Relaxed point defects in HfBa2S4 (I4/mmm)

Each is one defect in a periodic cell, named by the atoms that it adds and removes. Nearby atoms may have rearranged, and its site needn't be the most stable one. Unless it was free, the lattice is the bulk crystal's, which may come from another functional.

One S vacancy (Ba18Hf9S35), relaxed in r2SCAN+rVV10:
62
Lattice="-7.3858 -7.3858 -7.8689 -14.7715 0 -15.7379 14.7715 14.7715 0" pbc="T T T"
S -4.988 4.988 -18.314
S -14.772 -4.713 -18.243
S -10.058 0 -18.243
Ba -12.283 -2.488 -17.913
Ba -7.386 2.501 -17.934
Ba -2.501 7.386 -17.934
Hf -9.854 0 -15.697
S -9.836 2.469 -15.744
S -4.936 2.469 -15.744
S -7.386 4.926 -15.697
Hf -4.937 4.937 -15.724
S -2.469 4.936 -15.744
S -4.926 7.386 -15.697
S -2.469 9.836 -15.744
Hf 0 9.854 -15.697
S -12.379 0 -15.418
S 0 12.379 -15.418
Ba -12.118 -2.654 -13.496
Ba -7.386 2.459 -13.48
Ba -2.654 2.654 -13.496
Ba -2.459 7.386 -13.48
S -9.735 0 -13.139
S -5.036 0 -13.139
S -4.933 4.933 -13.139
S 0 5.036 -13.139
S 0 9.735 -13.139
S -7.386 -2.673 -10.374
S -2.397 2.397 -10.445
S 2.673 7.386 -10.374
Ba -4.884 0 -10.065
Ba 0 4.884 -10.065
Ba 4.897 9.874 -10.044
S -7.386 0 -7.964
S 0 7.386 -7.964
S -4.917 -2.45 -7.875
Hf -2.449 -2.449 -7.855
S -4.917 2.45 -7.875
Hf -2.449 2.449 -7.855
Hf 2.449 2.449 -7.855
S -2.45 4.917 -7.875
S 2.45 4.917 -7.875
S -2.46 0 -7.828
S 0 2.46 -7.828
Hf 2.468 7.386 -7.828
Hf 7.386 12.303 -7.828
S 4.993 7.386 -7.549
S 7.386 9.778 -7.549
Ba 0 0 -5.682
Ba -4.732 -4.732 -5.627
Ba -4.926 0 -5.611
Ba 4.732 4.732 -5.627
Ba 0 4.926 -5.611
S -2.453 -2.453 -5.27
S -2.453 2.453 -5.27
S 2.453 2.453 -5.27
S 0 0 -2.595
S 4.988 4.988 -2.576
S 9.783 9.783 -2.576
Ba 2.488 2.488 -2.175
Ba 12.283 12.283 -2.175
Ba 7.386 7.386 -2.05
Hf 0 0 -0.241
